Relaxed structures from a DFT study of Cl substituting for Si at the coincidence interface of B20 CoSi(001) with N-terminated TiN(111)

They can include metastable forms and reference structures, such as a clean host or a free molecule. Learned potentials proposed many of the starting structures, and made any amorphous part.

A periodic cell (ClCo72N60Si71Ti45), relaxed in r2SCAN with the first 54 atoms held:
249
Lattice="8.7644 0 0 -4.3822 13.1466 0 0.7467 -0.1852 22.2947" pbc="T T T"
Ti 0.09 1.75 17.892
Ti 5.977 6.956 17.897
Ti 0.124 12.297 17.925
Ti 6.015 1.684 18.019
Ti 1.597 4.384 18.033
Ti 4.493 4.379 17.973
Ti 3.064 6.923 18.027
Ti 3.074 1.722 18.06
Ti 7.395 4.309 18.058
Ti 0.034 7.047 18.051
Ti 1.582 9.596 18.06
Ti 4.477 9.56 18.067
Ti -1.312 9.662 18.142
Ti -2.784 12.291 18.069
Ti 3.059 12.15 18.187
N 5.948 5.239 18.941
N 3.077 0.031 19.008
N 5.958 -0.015 18.958
N 1.532 2.603 18.969
N 4.574 2.638 19.04
N 7.462 2.602 19.043
N 3.011 5.203 19.038
N 0.084 5.272 19.012
N 8.906 0.105 19.114
N 4.559 7.703 19.064
N -1.406 7.953 19.092
N 0.186 10.664 19.104
N 1.567 7.877 19.211
N 3.033 10.432 19.178
N -2.846 10.471 19.238
Co 2.188 0.262 20.638
Si 5.327 7.133 20.629
Co -2.133 9.058 20.647
Co 2.132 9.245 20.639
Co 6.234 0.248 20.744
Si 5.294 2.733 20.652
Si 1.304 2.799 20.677
Si 0.887 11.247 20.675
Si -0.209 4.94 20.756
Co 2.172 4.979 20.778
Co 6.237 5.01 20.767
Si 1.281 7.085 20.806
Si -3.098 11.272 20.809
Si 8.546 0.301 20.894
Co 7.627 2.656 21.034
Co 3.392 11.308 21.538
Si 4.17 0.264 21.617
Si -0.113 9.065 21.648
Si 4.188 4.735 21.657
Co -0.956 6.961 21.7
Si 4.215 9.076 21.666
Co 3.294 2.582 21.787
Co 3.347 6.999 21.851
Co -1.056 11.274 21.852
Co 0.271 1.772 0.3
Co 4.818 1.878 0.507
Si 5.751 4.084 0.538
Si 1.223 4.106 0.636
Co 0.405 6.207 0.63
Co 0.449 10.614 0.634
Co 4.807 10.552 0.624
Si 1.312 12.825 0.609
Si -3.146 12.875 0.631
Co 4.815 6.251 0.673
Si 5.687 8.436 0.67
Si 1.279 8.497 0.715
Si 7.01 1.879 1.281
Si 2.668 1.853 1.483
Co -0.857 3.967 1.537
Co 3.575 4.006 1.543
Si -1.701 6.212 1.457
Si 2.655 10.681 1.466
Co 3.529 12.792 1.521
Si 2.676 6.245 1.555
Co -0.832 8.389 1.571
Co 3.555 8.421 1.593
Si -1.695 10.622 1.571
Co -0.834 12.792 1.553
Co 1.319 0.563 2.786
Co 5.724 0.568 2.764
Si 0.447 2.668 2.807
Si 4.875 2.678 2.808
Co 1.326 4.912 2.799
Co 5.734 4.909 2.78
Co 1.34 9.342 2.838
Co 5.719 9.319 2.835
Si 0.475 7.069 2.871
Si 4.872 7.065 2.868
Si 0.479 11.479 2.871
Si 4.846 11.471 2.853
Si 7.842 0.516 3.639
Si 3.481 0.502 3.673
Co 2.595 2.72 3.691
Co 6.986 2.723 3.695
Si -0.903 4.873 3.655
Si 3.486 4.87 3.659
Co -1.765 7.122 3.724
Co 2.607 7.128 3.729
Si -0.893 9.27 3.704
Si 3.471 9.291 3.695
Co -1.771 11.516 3.742
Co 2.612 11.526 3.724
Co 0.409 1.818 4.968
Co 4.807 1.815 4.976
Si 5.673 4.045 5.013
Si 1.275 4.06 5.001
Co 0.418 6.216 4.992
Co 4.8 6.199 4.981
Si 5.679 8.463 5.041
Co 0.419 10.616 5.015
Co 4.777 10.62 5.005
Si -3.107 12.83 5.037
Si 1.298 8.47 5.066
Si 1.282 12.827 5.061
Si 2.665 1.846 5.835
Co 3.525 3.976 5.849
Si 2.66 6.269 5.847
Si 7.033 1.867 5.852
Co -0.862 4.019 5.885
Si -1.706 6.271 5.854
Co -0.834 8.433 5.927
Co 3.526 8.434 5.899
Si -1.702 10.667 5.89
Si 2.645 10.674 5.9
Co -0.845 12.771 5.937
Co 3.509 12.777 5.923
Si 0.474 2.702 7.147
Co 1.336 4.932 7.125
Co 5.746 4.904 7.125
Co 5.76 9.357 7.118
Co 1.351 0.543 7.155
Co 5.72 0.548 7.182
Si 4.853 7.08 7.157
Co 1.37 9.379 7.184
Si 4.847 11.476 7.235
Si 4.846 2.656 7.258
Si 0.491 7.13 7.257
Si 0.452 11.46 7.418
Si 3.427 4.784 7.943
Co -1.747 7.189 7.994
Si 7.796 0.45 8.09
Si 3.507 0.496 8.104
Co 2.628 2.692 8.073
Co 6.988 2.77 8.1
Si -0.926 4.928 8.053
Co 2.595 7.151 8.06
Si 3.507 9.245 8.087
Si -0.826 9.327 8.139
Co -1.762 11.474 8.169
Co 2.455 11.563 8.432
Co 4.636 6.013 9.15
Co 0.382 1.857 9.165
Si 1.319 4.046 9.347
Co 0.492 6.163 9.301
Co 4.758 10.688 9.266
Si 5.696 4.082 9.415
Si -3.147 12.896 9.401
Co 4.826 1.822 9.464
Cl 5.828 7.65 9.803
Co 0.4 10.524 10.007
Si 1.232 12.84 10.149
Si 7.094 1.847 10.216
Si 2.665 6.004 10.214
Co 3.672 8.159 10.159
Co -0.87 8.264 10.18
Si 2.333 1.874 10.347
Co -0.71 3.998 10.31
Si 1.365 8.188 10.303
Si 2.786 10.333 10.349
Si -1.948 10.514 10.323
Co -1.085 12.856 10.272
Co 3.586 3.846 10.441
Co 3.635 12.88 10.393
Si -1.288 6.095 10.97
N 7.38 2.659 11.791
N 3.01 5.25 11.823
N 1.63 2.471 11.92
N 4.495 2.692 11.881
N -2.727 10.444 11.928
N 1.598 13.023 11.928
N 8.923 -0.053 12.012
N -0.025 5.223 11.96
N 6.095 5.434 11.995
N 4.45 7.907 12.026
N 0.18 10.508 11.991
N 3.044 -0.003 12.066
N -1.281 7.742 12.053
N 1.542 7.837 12.057
N 2.995 10.492 12.066
Ti 7.449 0.837 12.947
Ti 4.518 0.966 12.876
Ti 0.156 3.461 12.889
Ti 4.549 6.179 12.928
Ti 4.541 11.39 12.944
Ti 3.038 3.504 12.996
Ti 5.939 3.55 12.981
Ti 3.056 8.727 13.045
Ti 5.964 8.72 13.045
Ti 0.091 8.8 12.96
Ti -1.288 11.424 12.965
Ti 1.583 0.819 13.095
Ti 1.546 6.104 13.064
Ti 1.566 11.379 13.137
Ti -1.333 6.115 13.375
N 5.963 1.749 14.22
N 4.493 4.399 14.239
N 0.105 1.728 14.267
N 3.071 1.744 14.275
N 1.558 4.338 14.252
N 7.434 4.322 14.309
N 3.021 6.995 14.301
N -1.332 9.624 14.32
N 4.51 9.631 14.318
N -2.801 12.217 14.311
N 3.065 12.25 14.294
N 0.124 12.254 14.327
N 0.154 7.007 14.386
N 5.934 7.031 14.354
N 1.573 9.611 14.359
Ti 7.421 2.645 15.434
Ti 3.056 -0.014 15.5
Ti 5.983 0.021 15.482
Ti 1.585 2.617 15.476
Ti 4.51 2.603 15.478
Ti 3.042 5.243 15.468
Ti 5.927 5.248 15.517
Ti 4.482 7.855 15.529
Ti 8.868 -0.067 15.551
Ti 0.133 5.198 15.583
Ti -1.323 7.924 15.563
Ti 1.561 7.888 15.556
Ti -2.794 10.5 15.55
Ti 0.111 10.492 15.553
Ti 3.065 10.504 15.572
N 1.595 0.856 16.726
N 4.507 0.898 16.708
N 7.427 0.857 16.691
N 0.113 3.484 16.7
N 3.035 3.484 16.703
N 5.969 3.48 16.685
N -1.323 6.121 16.725
N 4.47 6.102 16.724
N 1.615 11.383 16.743
N 1.567 6.124 16.751
N 3.036 8.73 16.799
N 0.112 8.787 16.806
N 5.963 8.777 16.765
N -1.357 11.389 16.761
N 4.503 11.366 16.814

A periodic cell (ClCo72N60Si71Ti45, net moment 7.3 μB), relaxed in r2SCAN with the first 54 atoms held:
249
Lattice="8.7644 0 0 -4.3822 13.1466 0 0.7467 -0.1852 22.2947" pbc="T T T"
Ti 0.09 1.75 17.892
Ti 5.977 6.956 17.897
Ti 0.124 12.297 17.925
Ti 6.015 1.684 18.019
Ti 1.597 4.384 18.033
Ti 4.493 4.379 17.973
Ti 3.064 6.923 18.027
Ti 3.074 1.722 18.06
Ti 7.395 4.309 18.058
Ti 0.034 7.047 18.051
Ti 1.582 9.596 18.06
Ti 4.477 9.56 18.067
Ti -1.312 9.662 18.142
Ti -2.784 12.291 18.069
Ti 3.059 12.15 18.187
N 5.948 5.239 18.941
N 3.077 0.031 19.008
N 5.958 -0.015 18.958
N 1.532 2.603 18.969
N 4.574 2.638 19.04
N 7.462 2.602 19.043
N 3.011 5.203 19.038
N 0.084 5.272 19.012
N 8.906 0.105 19.114
N 4.559 7.703 19.064
N -1.406 7.953 19.092
N 0.186 10.664 19.104
N 1.567 7.877 19.211
N 3.033 10.432 19.178
N -2.846 10.471 19.238
Co 2.188 0.262 20.638
Si 5.327 7.133 20.629
Co -2.133 9.058 20.647
Co 2.132 9.245 20.639
Co 6.234 0.248 20.744
Si 5.294 2.733 20.652
Si 1.304 2.799 20.677
Si 0.887 11.247 20.675
Si -0.209 4.94 20.756
Co 2.172 4.979 20.778
Co 6.237 5.01 20.767
Si 1.281 7.085 20.806
Si -3.098 11.272 20.809
Si 8.546 0.301 20.894
Co 7.627 2.656 21.034
Co 3.392 11.308 21.538
Si 4.17 0.264 21.617
Si -0.113 9.065 21.648
Si 4.188 4.735 21.657
Co -0.956 6.961 21.7
Si 4.215 9.076 21.666
Co 3.294 2.582 21.787
Co 3.347 6.999 21.851
Co -1.056 11.274 21.852
Co 0.268 1.782 0.307
Co 4.818 1.884 0.504
Si 5.762 4.082 0.524
Si 1.222 4.109 0.628
Co 0.402 6.206 0.632
Co 0.444 10.617 0.636
Co 4.792 10.56 0.636
Si 1.31 12.831 0.61
Si -3.15 12.877 0.634
Co 4.812 6.242 0.684
Si 5.694 8.447 0.663
Si 1.282 8.506 0.711
Si 7.008 1.883 1.277
Si 2.671 1.85 1.478
Co 3.588 4.012 1.543
Si -1.694 6.223 1.457
Si 2.647 10.69 1.478
Co 3.53 12.794 1.533
Co -0.854 3.976 1.552
Si 2.678 6.251 1.554
Co -0.827 8.388 1.573
Co 3.568 8.42 1.595
Si -1.691 10.628 1.568
Co -0.83 12.796 1.556
Co 1.324 0.566 2.786
Co 5.733 0.573 2.762
Si 0.463 2.67 2.8
Si 4.879 2.674 2.795
Co 1.339 4.92 2.794
Co 5.745 4.912 2.762
Co 1.347 9.343 2.837
Co 5.721 9.327 2.828
Si 0.488 7.077 2.869
Si 4.882 7.077 2.873
Si 0.482 11.484 2.868
Si 4.849 11.48 2.86
Si 7.852 0.523 3.639
Si 3.487 0.506 3.667
Co 2.611 2.728 3.675
Co 6.987 2.744 3.675
Si -0.882 4.888 3.653
Si 3.501 4.878 3.662
Co -1.752 7.128 3.718
Co 2.627 7.135 3.727
Si -0.886 9.277 3.701
Si 3.479 9.3 3.699
Co -1.766 11.515 3.739
Co 2.617 11.529 3.719
Co 0.425 1.827 4.959
Co 4.823 1.822 4.959
Si 1.306 4.063 4.99
Si 5.684 4.05 5.005
Co 0.446 6.226 4.992
Co 4.83 6.213 4.982
Si 5.695 8.469 5.041
Co 0.424 10.619 5.006
Co 4.799 10.617 5.01
Si -3.092 12.839 5.031
Si 1.291 12.832 5.047
Si 1.31 8.475 5.052
Si 2.681 1.862 5.825
Si 7.051 1.872 5.835
Co -0.834 4.009 5.85
Si -1.68 6.268 5.836
Si 2.698 6.277 5.833
Co 3.547 3.993 5.854
Co -0.826 8.427 5.938
Co 3.548 8.437 5.92
Si -1.683 10.672 5.889
Si 2.654 10.686 5.883
Co -0.833 12.784 5.919
Co 3.513 12.787 5.911
Co 1.37 0.559 7.142
Si 0.509 2.707 7.138
Co 1.406 4.94 7.11
Co 5.771 4.911 7.105
Co 5.774 9.357 7.149
Co 5.741 0.561 7.164
Si 4.853 2.644 7.216
Si 0.549 7.142 7.234
Si 4.898 7.102 7.18
Co 1.363 9.391 7.154
Si 4.863 11.508 7.206
Si 0.454 11.48 7.407
Si 3.495 4.843 7.976
Si -0.8 4.881 7.953
Si 3.506 0.491 8.093
Si 7.809 0.467 8.083
Co 2.657 2.727 8.073
Co 6.995 2.794 8.107
Co -1.682 7.108 8.055
Co 2.656 7.132 8.06
Si -0.788 9.327 8.139
Si 3.426 9.258 8.086
Co -1.754 11.48 8.146
Co 2.458 11.563 8.432
Co 0.395 1.88 9.164
Co 4.796 6.123 9.178
Co 4.749 10.642 9.216
Si 5.554 3.978 9.311
Co 0.624 6.191 9.267
Si 5.664 8.589 9.314
Co 4.833 1.77 9.447
Si 1.379 4.073 9.373
Si -3.118 12.904 9.378
Co 0.401 10.511 9.944
Cl 6.829 6.238 10.102
Si 7.147 1.887 10.242
Co 3.689 8.185 10.223
Co -1.011 8.329 10.201
Si 1.254 12.864 10.196
Co -0.687 4.129 10.323
Si 2.782 6.055 10.255
Si 1.332 8.191 10.316
Co -1.081 12.858 10.278
Si 2.33 1.87 10.367
Co 3.581 3.847 10.416
Si 2.782 10.331 10.361
Si -1.997 10.546 10.386
Co 3.667 12.897 10.37
N 1.623 2.467 11.936
N 7.355 2.613 11.85
N 4.455 2.667 11.926
N 3.012 5.26 11.857
N 0.077 5.182 11.99
N 4.469 7.909 12.001
N -2.742 10.507 12.001
N 0.17 10.529 12.049
N 1.568 13.03 11.977
N 8.903 -0.069 12.052
N 3.036 0.001 12.082
N -1.329 7.934 12.094
N 1.532 7.855 12.063
N 3.005 10.539 12.068
N 5.91 5.241 12.192
Ti 4.5 0.96 12.919
Ti 0.135 3.487 12.899
Ti 7.444 0.829 12.965
Ti 3.025 3.503 13.014
Ti 5.917 3.558 12.993
Ti 1.506 6.098 13.037
Ti -1.36 6.16 12.98
Ti 4.507 6.184 13.014
Ti 3.06 8.744 12.993
Ti 0.092 8.827 13.009
Ti 5.95 8.754 13.033
Ti -1.291 11.444 13.005
Ti 4.533 11.402 13.036
Ti 1.574 0.831 13.103
Ti 1.554 11.383 13.153
N 0.097 1.724 14.289
N 3.054 1.743 14.299
N 5.952 1.729 14.27
N 1.553 4.339 14.265
N 7.426 4.332 14.284
N 4.46 4.37 14.299
N 0.104 6.976 14.333
N 3.006 6.996 14.31
N 5.955 7.021 14.312
N 4.497 9.63 14.331
N -2.803 12.227 14.346
N 3.054 12.25 14.329
N -1.34 9.643 14.358
N 1.573 9.613 14.376
N 0.119 12.252 14.356
Ti 3.044 -0.008 15.519
Ti 5.98 0 15.515
Ti 1.569 2.607 15.496
Ti 4.497 2.599 15.506
Ti 7.414 2.616 15.462
Ti 0.102 5.212 15.53
Ti 3.022 5.244 15.494
Ti 5.946 5.256 15.496
Ti -1.336 7.887 15.531
Ti 4.463 7.877 15.542
Ti 8.865 -0.058 15.569
Ti 1.576 7.882 15.564
Ti -2.799 10.493 15.581
Ti 0.104 10.487 15.582
Ti 3.054 10.488 15.59
N 1.592 0.856 16.74
N 4.505 0.897 16.722
N 7.422 0.857 16.705
N 0.1 3.497 16.692
N 3.027 3.486 16.713
N 5.968 3.487 16.685
N -1.33 6.125 16.71
N 1.553 6.124 16.744
N 4.479 6.101 16.713
N 3.03 8.725 16.807
N 0.102 8.776 16.797
N 5.963 8.771 16.764
N -1.359 11.383 16.773
N 1.61 11.373 16.759
N 4.5 11.362 16.824

A slab (ClCo72N60Si71Ti45, net moment 1.7 μB), relaxed in r2SCAN with the first 54 atoms held:
249
Lattice="8.7644 0 0 -4.3822 13.1466 0 0 0 33.54" pbc="T T F"
Ti 0.09 1.75 12.358
Ti 4.493 4.379 12.439
Ti 5.977 6.956 12.363
Ti 0.124 12.297 12.391
Ti 3.074 1.722 12.526
Ti 6.015 1.684 12.485
Ti -1.369 4.309 12.524
Ti 1.597 4.384 12.499
Ti 3.064 6.923 12.493
Ti 0.034 7.047 12.517
Ti 1.582 9.596 12.526
Ti 4.477 9.56 12.533
Ti -2.784 12.291 12.535
Ti -1.312 9.662 12.608
Ti 3.059 12.15 12.653
N 1.532 2.603 13.435
N 5.948 5.239 13.408
N 1.576 13.132 13.424
N 3.077 0.031 13.474
N 4.574 2.638 13.506
N 7.462 2.602 13.509
N 3.011 5.203 13.504
N 0.084 5.272 13.478
N 4.559 7.703 13.53
N 0.142 0.105 13.58
N -1.406 7.953 13.558
N 3.033 10.432 13.644
N 0.186 10.664 13.57
N 1.567 7.877 13.677
N -2.846 10.471 13.704
Co 2.188 0.262 15.104
Si 5.294 2.733 15.118
Si 1.304 2.799 15.143
Si 5.327 7.133 15.095
Co -2.133 9.058 15.113
Co 2.132 9.245 15.105
Si 0.887 11.247 15.142
Co 6.234 0.248 15.21
Si -0.209 4.94 15.222
Co 2.172 4.979 15.244
Co 6.237 5.01 15.233
Si 1.281 7.085 15.272
Si -3.098 11.272 15.275
Si 8.546 0.301 15.36
Co 7.627 2.656 15.5
Co 3.392 11.308 16.004
Si 4.17 0.264 16.083
Si 4.188 4.735 16.123
Si -0.113 9.065 16.114
Si 4.215 9.076 16.132
Co -0.956 6.961 16.166
Co 3.294 2.582 16.253
Co 3.347 6.999 16.317
Co -1.056 11.274 16.318
N 0.122 0.021 6.531
N 3.042 0.026 6.529
N 5.964 0.025 6.524
N 1.582 2.661 6.504
N 4.502 2.661 6.503
N 7.426 2.661 6.5
N 0.123 5.304 6.514
N 3.039 5.304 6.512
N 5.963 5.306 6.503
N -1.339 7.935 6.531
N 1.583 7.93 6.54
N 4.499 7.934 6.536
N -2.802 10.549 6.55
N 0.122 10.549 6.544
N 3.043 10.546 6.552
Ti 1.579 0.946 7.275
Ti 4.505 0.944 7.272
Ti 7.427 0.946 7.271
Ti 0.122 3.581 7.26
Ti 3.042 3.582 7.263
Ti 5.963 3.582 7.252
Ti -1.34 6.212 7.279
Ti 1.581 6.21 7.294
Ti 4.503 6.208 7.28
Ti -2.804 8.829 7.312
Ti 0.122 8.83 7.309
Ti 3.042 8.832 7.323
Ti -1.34 11.456 7.306
Ti 1.583 11.458 7.309
Ti 4.502 11.454 7.323
N 0.121 1.744 8.816
N 3.042 1.745 8.82
N 5.964 1.741 8.814
N -1.342 4.372 8.8
N 1.583 4.37 8.813
N 4.5 4.38 8.802
N 0.119 7.014 8.837
N 3.034 7.011 8.837
N 5.969 7.016 8.82
N 0.123 12.251 8.842
N 3.046 12.251 8.844
N -1.337 9.64 8.859
N 1.577 9.632 8.869
N 4.504 9.639 8.858
N -2.802 12.255 8.855
Ti 3.028 0 9.935
Ti 1.578 2.637 9.912
Ti 4.504 2.636 9.935
Ti 7.42 2.665 9.882
Ti 3.038 5.276 9.927
Ti 5.96 5.293 9.919
Ti 1.61 13.14 9.945
Ti 0.119 5.291 9.973
Ti -1.337 7.916 9.954
Ti 1.584 7.895 10.007
Ti 4.485 7.901 9.986
Ti -2.807 10.496 10.02
Ti 0.127 10.52 9.97
Ti 3.053 10.496 10.022
Ti -4.267 13.12 9.984
N 0.106 3.502 11.142
N 5.969 3.494 11.139
N 1.592 0.863 11.187
N 4.505 0.898 11.166
N 7.428 0.865 11.156
N 3.038 3.496 11.169
N -1.326 6.144 11.161
N 1.559 6.131 11.203
N 4.488 6.108 11.163
N -2.799 8.778 11.224
N 0.11 8.78 11.246
N -1.351 11.396 11.216
N 1.608 11.383 11.21
N 3.036 8.729 11.258
N 4.5 11.371 11.272
Co 1.008 1.595 17.075
Co 5.558 1.698 17.28
Si 6.507 3.892 17.303
Si 1.959 3.913 17.409
Co 1.143 6.013 17.409
Si -2.33 8.253 17.445
Co -3.235 10.38 17.394
Co 1.186 10.422 17.412
Si 2.046 12.642 17.381
Si -2.401 12.692 17.405
Co 5.55 6.048 17.46
Si 2.024 8.308 17.489
Si 7.749 1.697 18.059
Si -0.957 6.025 18.233
Si 3.408 1.667 18.256
Co 4.329 3.821 18.328
Si 3.411 6.058 18.331
Si -0.955 10.438 18.34
Si 3.386 10.484 18.254
Co -0.091 12.607 18.332
Co 4.275 12.585 18.308
Co -0.116 3.782 18.354
Co -0.087 8.19 18.352
Co 4.299 8.22 18.368
Co 6.481 0.382 19.542
Co 2.06 0.377 19.566
Si 1.199 2.481 19.611
Si 5.618 2.484 19.593
Co 2.074 4.724 19.587
Co 6.48 4.724 19.557
Co -2.299 9.124 19.61
Co 2.081 9.14 19.622
Si -3.173 11.278 19.646
Si 1.221 11.288 19.647
Si 1.213 6.872 19.667
Si 5.609 6.88 19.667
Si 4.225 0.324 20.45
Si 8.597 0.331 20.431
Co 3.342 2.545 20.48
Co 7.723 2.562 20.491
Si -0.152 4.688 20.468
Si 4.225 4.68 20.465
Co -1.026 6.92 20.522
Co 3.35 6.927 20.528
Si -0.157 9.072 20.483
Si 4.219 9.086 20.483
Co -1.026 11.326 20.521
Co 3.352 11.329 20.509
Co 1.157 1.635 21.78
Co 5.555 1.634 21.766
Si 2.029 3.865 21.839
Si 6.42 3.867 21.839
Co 1.159 6.007 21.808
Co 5.541 6.003 21.784
Si -2.349 8.255 21.845
Co -3.222 10.407 21.788
Co 1.159 10.405 21.794
Si -2.354 12.647 21.829
Si 2.041 12.653 21.827
Si 2.035 8.253 21.852
Si 3.408 1.679 22.631
Si 7.792 1.69 22.645
Co -0.104 3.831 22.728
Co 4.271 3.817 22.696
Si -0.978 6.068 22.662
Si 3.403 6.059 22.66
Co -0.101 8.219 22.711
Co 4.271 8.208 22.707
Si -0.981 10.454 22.655
Si 3.408 10.454 22.652
Co -0.105 12.595 22.697
Co 4.276 12.601 22.698
Co 2.094 0.374 23.974
Co 6.487 0.376 23.979
Si 1.206 2.516 24.049
Si 5.595 2.509 24.044
Co 6.471 4.748 23.968
Co 2.084 4.759 23.992
Co -2.297 9.139 23.976
Co 2.088 9.145 23.982
Si 1.179 6.887 24.086
Si 5.582 6.884 24.05
Si -3.181 11.279 24.051
Si 1.206 11.285 24.051
Si 4.224 0.303 24.856
Si 8.606 0.306 24.863
Co 3.347 2.519 24.858
Co 7.736 2.554 24.893
Si -0.21 4.748 24.911
Si 4.215 4.681 24.853
Co -1.043 6.929 24.857
Co 3.318 6.913 24.875
Si -0.173 9.07 24.86
Si 4.227 9.068 24.861
Co -1.045 11.3 24.876
Co 3.342 11.3 24.873
Co 5.584 1.596 26.143
Co 5.543 5.945 26.119
Co 1.191 1.61 26.152
Co 1.224 5.972 26.214
Co -3.17 10.36 26.16
Co 1.193 10.366 26.151
Si -2.328 8.187 26.335
Si 2.099 8.263 26.35
Si 2.095 3.806 26.357
Si 6.435 3.83 26.367
Si -2.302 12.609 26.427
Si 2.082 12.603 26.42
Si 3.441 1.597 27.037
Si 7.809 1.604 27.045
Co 4.256 3.761 26.986
Co -0.094 8.129 26.99
Co 4.258 8.16 26.994
Si -0.938 10.374 27.041
Si 3.45 10.382 27.04
Co -0.112 12.546 26.979
Co 4.269 12.55 26.986
Co -0.106 3.795 27.057
Si 3.464 5.97 27.052
Cl 0.026 5.901 28.16
